Relaxed structures from a DFT study of the Σ7 (21-30)[0001] symmetric tilt grain boundary in hcp Zr

They can include metastable forms and reference structures, such as a clean host or a free molecule. Learned potentials proposed many of the starting structures, and made any amorphous part.

One form of the boundary (Zr48), relaxed in r2SCAN:
{"group": "Pnma", "cell": {"a": 25.358, "b": 5.154, "c": 8.586}, "sites": [["Zr", "4c", 0.0102, 0.25, 0.2229], ["Zr", "4c", 0.0293, 0.75, 0.4332], ["Zr", "4c", 0.0613, 0.25, 0.8459], ["Zr", "4c", 0.0616, 0.75, 0.0655], ["Zr", "4c", 0.0981, 0.25, 0.5081], ["Zr", "4c", 0.1197, 0.75, 0.7172], ["Zr", "4c", 0.1316, 0.25, 0.1375], ["Zr", "4c", 0.1474, 0.75, 0.3452], ["Zr", "4c", 0.1895, 0.75, 0.0246], ["Zr", "4c", 0.2021, 0.25, 0.792], ["Zr", "4c", 0.2112, 0.25, 0.4061], ["Zr", "4c", 0.238, 0.75, 0.6]]}

One form of the boundary (Zr50), relaxed in r2SCAN:
{"group": "Pmmn", "origin": 2, "cell": {"a": 5.154, "b": 26.599, "c": 8.586}, "sites": [["Zr", "2a", 0.25, 0.25, 0.0254], ["Zr", "2a", 0.25, 0.25, 0.6889], ["Zr", "2b", 0.25, 0.75, 0.4964], ["Zr", "4e", 0.25, 0.0312, 0.9642], ["Zr", "4e", 0.25, 0.0714, 0.3219], ["Zr", "4e", 0.25, 0.1205, 0.6775], ["Zr", "4e", 0.25, 0.1429, 0.0306], ["Zr", "4e", 0.25, 0.1913, 0.3729], ["Zr", "4e", 0.25, 0.5037, 0.6064], ["Zr", "4e", 0.25, 0.5528, 0.2465], ["Zr", "4e", 0.25, 0.583, 0.8952], ["Zr", "4e", 0.25, 0.6268, 0.5283], ["Zr", "4e", 0.25, 0.6863, 0.1731], ["Zr", "4e", 0.25, 0.6944, 0.8213]]}

One form of the boundary (Zr46), relaxed in r2SCAN:
{"group": "Pmmn", "origin": 2, "cell": {"a": 5.154, "b": 24.461, "c": 8.586}, "sites": [["Zr", "2a", 0.25, 0.25, 0.1769], ["Zr", "2b", 0.25, 0.75, 0.0076], ["Zr", "2b", 0.25, 0.75, 0.3445], ["Zr", "4e", 0.25, 0.0337, 0.9239], ["Zr", "4e", 0.25, 0.066, 0.5769], ["Zr", "4e", 0.25, 0.1195, 0.2058], ["Zr", "4e", 0.25, 0.18, 0.8526], ["Zr", "4e", 0.25, 0.1887, 0.5037], ["Zr", "4e", 0.25, 0.5092, 0.279], ["Zr", "4e", 0.25, 0.5602, 0.6454], ["Zr", "4e", 0.25, 0.606, 0.9934], ["Zr", "4e", 0.25, 0.6326, 0.3462], ["Zr", "4e", 0.25, 0.687, 0.6922]]}

The cleaved cell (Zr46, net moment 0.5 μB), relaxed in r2SCAN:
46
Lattice="5.154 0 0 0 8.5857 0 0 0 37.4613" pbc="T T F"
Zr 3.845 2.885 7.086
Zr 1.267 4.914 7.401
Zr 3.846 8.507 7.958
Zr 1.27 1.759 8.335
Zr 3.846 5.429 9.052
Zr 1.269 7.208 9.333
Zr 3.849 2.287 10.096
Zr 1.272 4.179 10.405
Zr 3.849 7.869 11.081
Zr 1.273 1.129 11.487
Zr 3.851 4.785 12.178
Zr 1.274 6.638 12.508
Zr 3.853 1.716 13.247
Zr 1.276 3.576 13.586
Zr 3.855 7.24 14.291
Zr 1.279 0.511 14.663
Zr 3.857 4.166 15.365
Zr 1.281 6.023 15.714
Zr 3.859 1.101 16.433
Zr 1.283 2.957 16.783
Zr 3.862 6.623 17.489
Zr 1.286 8.478 17.848
Zr 3.864 3.556 18.552
Zr 1.289 5.411 18.909
Zr 3.867 0.489 19.614
Zr 1.291 2.344 19.972
Zr 3.87 6.01 20.678
Zr 1.294 7.866 21.029
Zr 3.872 2.944 21.748
Zr 1.296 4.802 22.097
Zr 3.874 8.457 22.798
Zr 1.298 1.727 23.17
Zr 3.877 5.392 23.875
Zr 1.3 7.252 24.214
Zr 3.879 2.33 24.953
Zr 1.302 4.182 25.284
Zr 3.88 7.839 25.974
Zr 1.304 1.098 26.381
Zr 3.881 4.788 27.056
Zr 1.304 6.68 27.365
Zr 3.884 1.759 28.128
Zr 1.307 3.539 28.409
Zr 3.883 7.209 29.127
Zr 1.307 0.461 29.503
Zr 3.886 4.054 30.06
Zr 1.308 6.082 30.376

The cleaved cell (Zr46, net moment 1.8 μB), relaxed in r2SCAN under constraints:
46
Lattice="5.154 0 0 0 8.5857 0 0 0 37.4613" pbc="T T F"
Zr 3.865 7.557 7.015
Zr 1.288 4.65 7.489
Zr 3.865 2.31 7.79
Zr 1.288 7.358 8.663
Zr 3.865 5.494 8.978
Zr 1.288 1.933 9.326
Zr 3.865 0.069 9.917
Zr 1.288 4.916 10.672
Zr 3.865 2.993 10.879
Zr 1.288 7.998 11.688
Zr 3.865 6.156 12.068
Zr 1.288 2.396 12.592
Zr 3.865 0.653 13.19
Zr 1.288 5.541 13.839
Zr 3.865 3.632 13.981
Zr 1.288 8.529 14.959
Zr 3.865 6.819 15.291
Zr 1.288 2.973 15.61
Zr 3.865 1.266 16.771
Zr 1.288 5.943 16.942
Zr 3.865 4.261 16.983
Zr 1.288 0.065 18.482
Zr 1.288 2.958 18.482
Zr 3.865 7.067 18.482
Zr 3.865 4.261 19.981
Zr 1.288 5.943 20.023
Zr 3.865 1.266 20.194
Zr 1.288 2.973 21.354
Zr 3.865 6.819 21.674
Zr 1.288 8.529 22.005
Zr 3.865 3.632 22.983
Zr 1.288 5.541 23.125
Zr 3.865 0.653 23.774
Zr 1.288 2.396 24.373
Zr 3.865 6.145 24.932
Zr 1.288 7.957 25.247
Zr 3.865 3.022 26.085
Zr 1.288 4.883 26.355
Zr 3.865 0 27.012
Zr 1.288 1.854 27.473
Zr 3.865 5.556 28.115
Zr 1.288 7.319 28.398
Zr 3.865 2.393 29.21
Zr 1.288 4.264 29.502
Zr 3.865 7.834 30.049
Zr 1.288 1.266 30.446

The cleaved cell (Zr46, net moment 1.7 μB), relaxed in r2SCAN under constraints:
46
Lattice="5.154 0 0 0 8.5857 0 0 0 37.4613" pbc="T T F"
Zr 1.289 4.333 7.025
Zr 3.866 2.262 7.273
Zr 1.289 7.296 7.913
Zr 3.866 5.457 8.261
Zr 1.289 1.782 8.895
Zr 3.866 0.024 9.312
Zr 1.289 4.954 10.053
Zr 3.866 3.037 10.257
Zr 1.289 7.947 11.068
Zr 3.866 6.13 11.439
Zr 1.289 2.396 11.974
Zr 3.866 0.653 12.572
Zr 1.289 5.541 13.221
Zr 3.866 3.632 13.363
Zr 1.289 8.529 14.341
Zr 3.866 6.819 14.672
Zr 1.289 2.973 14.992
Zr 3.866 1.266 16.153
Zr 1.289 5.943 16.323
Zr 3.866 4.261 16.365
Zr 1.289 0.065 17.864
Zr 1.289 2.958 17.864
Zr 3.866 7.067 17.864
Zr 3.866 4.261 19.363
Zr 1.289 5.943 19.405
Zr 3.866 1.266 19.575
Zr 1.289 2.973 20.736
Zr 3.866 6.819 21.056
Zr 1.289 8.529 21.387
Zr 3.866 3.632 22.365
Zr 1.289 5.541 22.507
Zr 3.866 0.653 23.156
Zr 1.289 2.396 23.754
Zr 3.866 6.141 24.27
Zr 1.289 7.951 24.677
Zr 3.866 3.038 25.454
Zr 1.289 4.943 25.742
Zr 3.866 8.55 26.401
Zr 1.289 1.838 26.875
Zr 3.866 5.569 27.51
Zr 1.289 7.44 27.962
Zr 3.866 2.418 28.533
Zr 1.289 4.315 28.799
Zr 3.866 7.85 29.531
Zr 1.289 1.551 29.995
Zr 3.866 4.563 30.437

The cleaved cell (Zr28, net moment 0.5 μB), relaxed in r2SCAN:
28
Lattice="5.154 0 0 0 8.5857 0 0 0 27.8708" pbc="T T F"
Zr 3.861 7.309 7.074
Zr 1.284 0.752 7.395
Zr 3.861 4.345 7.952
Zr 1.284 6.186 8.323
Zr 3.861 1.264 9.043
Zr 1.284 3.045 9.32
Zr 3.861 6.711 10.082
Zr 1.284 0.019 10.397
Zr 3.861 3.704 11.069
Zr 1.284 5.552 11.466
Zr 3.861 0.617 12.177
Zr 1.284 2.478 12.494
Zr 3.861 6.123 13.229
Zr 1.284 7.988 13.583
Zr 3.861 3.062 14.288
Zr 1.284 4.928 14.641
Zr 3.861 8.573 15.377
Zr 1.284 1.847 15.694
Zr 3.861 5.498 16.405
Zr 1.284 7.347 16.802
Zr 3.861 2.446 17.474
Zr 1.284 4.34 17.789
Zr 3.861 8.005 18.55
Zr 1.284 1.201 18.828
Zr 3.861 4.864 19.548
Zr 1.284 6.705 19.919
Zr 3.861 1.712 20.476
Zr 1.284 3.741 20.797
